Relaxed structures from a DFT study of CH3N adsorbed on Hf/N-terminated HfN(100)

They can include metastable forms and reference structures, such as a clean host or a free molecule. Learned potentials proposed many of the starting structures, and made any amorphous part.

A slab (CH3Hf40N41), relaxed in rev-vdW-DF2 with the first 40 atoms held:
85
Lattice="10.1277 0 0 0 10.1277 0 0 0 25" pbc="T T F"
N 0.01 0 6
Hf 5.074 0 6
N 3.048 1.013 6
Hf 8.112 1.013 6
Hf 1.023 2.026 6
N 6.087 2.026 6
Hf 4.061 3.038 6
N 9.125 3.038 6
N 2.035 4.051 6
Hf 7.099 4.051 6
Hf 0.01 5.064 6
N 5.074 5.064 6
Hf 3.048 6.077 6
N 8.112 6.077 6
N 1.023 7.089 6
Hf 6.087 7.089 6
N 4.061 8.102 6
Hf 9.125 8.102 6
Hf 2.035 9.115 6
N 7.099 9.115 6
Hf 0.01 0 8.265
N 5.074 0 8.265
Hf 3.048 1.013 8.265
N 8.112 1.013 8.265
N 1.023 2.026 8.265
Hf 6.087 2.026 8.265
N 4.061 3.038 8.265
Hf 9.125 3.038 8.265
Hf 2.035 4.051 8.265
N 7.099 4.051 8.265
N 0.01 5.064 8.265
Hf 5.074 5.064 8.265
N 3.048 6.077 8.265
Hf 8.112 6.077 8.265
Hf 1.023 7.089 8.265
N 6.087 7.089 8.265
Hf 4.061 8.102 8.265
N 9.125 8.102 8.265
N 2.035 9.115 8.265
Hf 7.099 9.115 8.265
Hf 5.067 0.003 10.527
Hf 8.109 1.006 10.527
Hf 1.022 2.026 10.526
N 6.086 2.026 10.543
Hf 4.064 3.045 10.526
Hf 7.107 4.048 10.526
Hf 0.03 5.099 10.524
Hf 3.013 6.096 10.523
Hf 6.087 7.09 10.526
Hf 9.161 8.082 10.525
Hf 2.015 9.079 10.524
N 3.042 1.005 10.566
N 9.132 3.046 10.566
N 2.035 4.054 10.567
N 5.066 5.071 10.566
N 8.115 6.077 10.566
N 1.023 7.089 10.564
N 4.058 8.102 10.567
N 7.108 9.108 10.566
N 0.01 10.125 10.566
Hf 0.005 0.003 12.715
Hf 3.056 1.024 12.709
Hf 6.086 2.026 12.707
Hf 9.117 3.028 12.709
Hf 2.04 4.048 12.716
Hf 5.085 5.056 12.709
Hf 8.109 6.072 12.714
Hf 4.064 8.107 12.716
Hf 7.089 9.122 12.71
N 1.022 2.026 12.848
N 10.124 5.042 12.785
N 3.072 6.063 12.782
N 6.087 7.089 12.848
N 9.102 8.114 12.787
N 2.048 9.139 12.783
N 5.063 0 12.856
N 8.112 1.002 12.856
N 4.061 3.049 12.856
N 7.11 4.051 12.856
Hf 1.029 7.089 13.24
N 1.073 7.085 15.105
C 1.141 7.081 16.526
H 2.016 6.513 16.906
H 0.245 6.621 16.993
H 1.224 8.103 16.951

A slab (CH3Hf40N41), relaxed in rev-vdW-DF2 with the first 40 atoms held:
85
Lattice="10.1277 0 0 0 10.1277 0 0 0 25" pbc="T T F"
N 0.01 0 6
Hf 5.074 0 6
N 3.048 1.013 6
Hf 8.112 1.013 6
Hf 1.023 2.026 6
N 6.087 2.026 6
Hf 4.061 3.038 6
N 9.125 3.038 6
N 2.035 4.051 6
Hf 7.099 4.051 6
Hf 0.01 5.064 6
N 5.074 5.064 6
Hf 3.048 6.077 6
N 8.112 6.077 6
N 1.023 7.089 6
Hf 6.087 7.089 6
N 4.061 8.102 6
Hf 9.125 8.102 6
Hf 2.035 9.115 6
N 7.099 9.115 6
Hf 0.01 0 8.265
N 5.074 0 8.265
Hf 3.048 1.013 8.265
N 8.112 1.013 8.265
N 1.023 2.026 8.265
Hf 6.087 2.026 8.265
N 4.061 3.038 8.265
Hf 9.125 3.038 8.265
Hf 2.035 4.051 8.265
N 7.099 4.051 8.265
N 0.01 5.064 8.265
Hf 5.074 5.064 8.265
N 3.048 6.077 8.265
Hf 8.112 6.077 8.265
Hf 1.023 7.089 8.265
N 6.087 7.089 8.265
Hf 4.061 8.102 8.265
N 9.125 8.102 8.265
N 2.035 9.115 8.265
Hf 7.099 9.115 8.265
Hf 5.087 0.027 10.54
Hf 8.104 1.048 10.512
Hf 1.005 2.039 10.541
Hf 4.077 3.025 10.539
Hf 7.108 4.019 10.499
Hf 10.125 5.037 10.536
Hf 3.031 6.078 10.533
N 1.012 7.083 10.549
Hf 6.076 7.091 10.51
N 4.073 8.109 10.546
Hf 9.136 8.097 10.508
Hf 2.055 9.116 10.528
N 3.043 1.015 10.575
N 6.09 2.031 10.621
N 9.12 3.036 10.619
N 2.04 4.051 10.574
N 5.07 5.063 10.556
N 8.108 6.073 10.555
N 7.104 9.117 10.557
N 0.014 10.126 10.559
N 8.162 0.872 12.656
Hf 3.068 1.012 12.729
Hf 2.017 4.058 12.729
N 7.058 4.167 12.664
Hf 5.056 5.089 12.697
Hf 8.109 6.089 12.692
Hf 1.036 7.09 12.704
Hf 4.052 8.096 12.703
Hf 7.107 9.095 12.698
Hf 0.025 10.097 12.701
N 6.085 7.091 12.842
N 9.13 8.094 12.832
N 5.103 0.025 12.86
N 0.999 2.025 12.86
N 4.074 3.039 12.859
N 10.116 5.047 12.854
N 3.039 6.071 12.867
N 2.048 9.12 12.862
Hf 6.182 2.074 12.962
Hf 9.024 3.013 12.963
N 7.618 2.507 14.527
H 8.28 0.552 15.14
C 7.935 1.547 15.56
H 7.074 1.308 16.216
H 8.751 1.883 16.23

A slab (CH3Hf40N41), relaxed in rev-vdW-DF2 with the first 40 atoms held:
85
Lattice="10.1277 0 0 0 10.1277 0 0 0 25" pbc="T T F"
N 0.01 0 6
Hf 5.074 0 6
N 3.048 1.013 6
Hf 8.112 1.013 6
Hf 1.023 2.026 6
N 6.087 2.026 6
Hf 4.061 3.038 6
N 9.125 3.038 6
N 2.035 4.051 6
Hf 7.099 4.051 6
Hf 0.01 5.064 6
N 5.074 5.064 6
Hf 3.048 6.077 6
N 8.112 6.077 6
N 1.023 7.089 6
Hf 6.087 7.089 6
N 4.061 8.102 6
Hf 9.125 8.102 6
Hf 2.035 9.115 6
N 7.099 9.115 6
Hf 0.01 0 8.265
N 5.074 0 8.265
Hf 3.048 1.013 8.265
N 8.112 1.013 8.265
N 1.023 2.026 8.265
Hf 6.087 2.026 8.265
N 4.061 3.038 8.265
Hf 9.125 3.038 8.265
Hf 2.035 4.051 8.265
N 7.099 4.051 8.265
N 0.01 5.064 8.265
Hf 5.074 5.064 8.265
N 3.048 6.077 8.265
Hf 8.112 6.077 8.265
Hf 1.023 7.089 8.265
N 6.087 7.089 8.265
Hf 4.061 8.102 8.265
N 9.125 8.102 8.265
N 2.035 9.115 8.265
Hf 7.099 9.115 8.265
Hf 8.099 0.986 10.536
Hf 1.006 2.027 10.533
Hf 4.05 3.04 10.51
N 9.114 3.032 10.548
Hf 7.111 4.046 10.508
N 2.048 4.058 10.546
Hf 0.03 5.065 10.528
Hf 3.062 6.104 10.54
Hf 6.078 7.125 10.512
Hf 9.107 8.115 10.541
Hf 2.052 9.102 10.539
Hf 5.083 10.095 10.499
N 0.014 0 10.574
N 3.045 1.012 10.556
N 6.082 2.022 10.555
N 5.079 5.065 10.557
N 8.117 6.075 10.56
N 1.018 7.092 10.575
N 4.065 8.108 10.621
N 7.095 9.113 10.62
Hf 10.119 0.007 12.73
N 5.032 0.116 12.664
Hf 3.03 1.038 12.696
Hf 6.083 2.038 12.692
Hf 9.138 3.039 12.704
Hf 2.027 4.045 12.703
Hf 5.082 5.044 12.697
Hf 8.127 6.046 12.702
N 6.136 6.949 12.656
Hf 1.043 7.088 12.729
N 4.06 3.04 12.842
N 7.105 4.043 12.832
N 8.091 0.996 12.854
N 1.014 2.02 12.867
N 0.023 5.068 12.863
N 3.077 6.102 12.859
N 9.102 8.101 12.86
N 2.049 9.116 12.858
Hf 4.158 8.15 12.964
Hf 6.999 9.09 12.961
N 5.591 8.583 14.527
H 6.249 6.628 15.142
C 5.917 7.627 15.561
H 5.062 7.398 16.227
H 6.743 7.961 16.22

A slab (CH3Hf40N41), relaxed in rev-vdW-DF2 with the first 40 atoms held:
85
Lattice="10.1277 0 0 0 10.1277 0 0 0 25" pbc="T T F"
N 0.01 0 6
Hf 5.074 0 6
N 3.048 1.013 6
Hf 8.112 1.013 6
Hf 1.023 2.026 6
N 6.087 2.026 6
Hf 4.061 3.038 6
N 9.125 3.038 6
N 2.035 4.051 6
Hf 7.099 4.051 6
Hf 0.01 5.064 6
N 5.074 5.064 6
Hf 3.048 6.077 6
N 8.112 6.077 6
N 1.023 7.089 6
Hf 6.087 7.089 6
N 4.061 8.102 6
Hf 9.125 8.102 6
Hf 2.035 9.115 6
N 7.099 9.115 6
Hf 0.01 0 8.265
N 5.074 0 8.265
Hf 3.048 1.013 8.265
N 8.112 1.013 8.265
N 1.023 2.026 8.265
Hf 6.087 2.026 8.265
N 4.061 3.038 8.265
Hf 9.125 3.038 8.265
Hf 2.035 4.051 8.265
N 7.099 4.051 8.265
N 0.01 5.064 8.265
Hf 5.074 5.064 8.265
N 3.048 6.077 8.265
Hf 8.112 6.077 8.265
Hf 1.023 7.089 8.265
N 6.087 7.089 8.265
Hf 4.061 8.102 8.265
N 9.125 8.102 8.265
N 2.035 9.115 8.265
Hf 7.099 9.115 8.265
Hf 5.074 0 10.526
Hf 8.148 0.993 10.524
Hf 1.003 1.99 10.523
Hf 4.054 3.042 10.527
Hf 7.096 4.044 10.527
Hf 0.009 5.064 10.526
N 5.074 5.064 10.542
Hf 3.052 6.084 10.526
Hf 6.094 7.086 10.526
Hf 9.145 8.138 10.525
Hf 2 9.135 10.524
N 0.01 0 10.564
N 3.045 1.013 10.568
N 6.095 2.019 10.566
N 9.125 3.035 10.567
N 2.029 4.043 10.566
N 8.119 6.085 10.566
N 1.023 7.092 10.566
N 4.053 8.109 10.566
N 7.102 9.115 10.566
Hf 3.051 1.017 12.716
Hf 6.076 2.033 12.71
Hf 9.12 3.041 12.716
Hf 2.043 4.062 12.709
Hf 5.074 5.064 12.707
Hf 8.105 6.066 12.71
Hf 1.027 7.087 12.715
Hf 4.072 8.095 12.709
Hf 7.097 9.11 12.714
N 5.074 -0.001 12.848
N 8.089 1.024 12.786
N 1.036 2.05 12.782
N 0.01 5.064 12.848
N 9.112 8.08 12.787
N 2.059 9.101 12.783
N 4.05 3.038 12.856
N 7.099 4.04 12.857
N 3.048 6.087 12.855
N 6.097 7.089 12.856
Hf 0.015 0.004 13.241
N 0.047 0.031 15.106
C 0.091 0.068 16.526
H 0.487 1.03 16.913
H 0.737 9.4 16.952
H 9.218 10.064 16.987
